Relaxed structures from a DFT study of the Σ19 (331)[1-10] symmetric tilt grain boundary in diamond-cubic C

They can include metastable forms and reference structures, such as a clean host or a free molecule. Learned potentials proposed many of the starting structures, and made any amorphous part.

One form of the boundary (C48), relaxed in r2SCAN:
{"group": "Cmcm", "cell": {"a": 2.517, "b": 10.973, "c": 19.717}, "sites": [["C", "4c", 0, 0.1172, 0.75], ["C", "4c", 0, 0.3042, 0.25], ["C", "8f", 0, 0.0534, 0.6757], ["C", "8f", 0, 0.104, 0.5472], ["C", "8f", 0, 0.1568, 0.6194], ["C", "8f", 0, 0.157, 0.0768], ["C", "8f", 0, 0.2099, 0.0046], ["C", "8f", 0, 0.2104, 0.1949], ["C", "8f", 0, 0.264, 0.1265], ["C", "8f", 0, 0.3655, 0.7099], ["C", "8f", 0, 0.4222, 0.5887], ["C", "8f", 0, 0.4739, 0.0365], ["C", "8f", 0, 0.476, 0.6641]]}

The cleaved cell (C48, net moment 2 μB), relaxed in r2SCAN:
48
Lattice="2.5173 0 0 -1.2587 5.4864 0 0 0 32.7166" pbc="T T F"
C 0 3.382 6.926
C 0 1.947 7.164
C 1.259 4.036 7.16
C 1.259 1.343 7.498
C 1.259 4.903 8.404
C 1.259 0.275 8.562
C 0 2.981 9.453
C 1.259 3.785 9.505
C 1.259 0.901 10.052
C 0 1.76 10.282
C 1.259 4.397 10.93
C 0 5.252 11.114
C 0 2.344 11.749
C 1.259 3.225 11.933
C 1.259 0.337 12.556
C 0 1.188 12.77
C 1.259 3.806 13.357
C 0 4.677 13.587
C 0 1.766 14.194
C 1.259 2.634 14.336
C 0 5.268 15.074
C 0 0.632 15.304
C 1.259 3.223 15.684
C 0 4.055 15.978
C 0 1.333 16.769
C 1.259 2.195 16.77
C 0 4.056 17.559
C 1.259 3.223 17.858
C 0 0.633 18.232
C 0 5.27 18.458
C 1.259 2.635 19.21
C 0 1.765 19.348
C 0 4.681 19.939
C 1.259 3.819 20.181
C 0 1.184 20.774
C 1.259 0.318 20.972
C 1.259 3.244 21.613
C 0 2.381 21.777
C 0 5.224 22.443
C 1.259 4.368 22.679
C 0 1.767 23.206
C 1.259 0.964 23.261
C 1.259 3.74 24.162
C 0 2.881 24.314
C 1.259 4.806 25.228
C 0 2.011 25.554
C 0 5.409 25.562
C 1.259 1.358 25.79
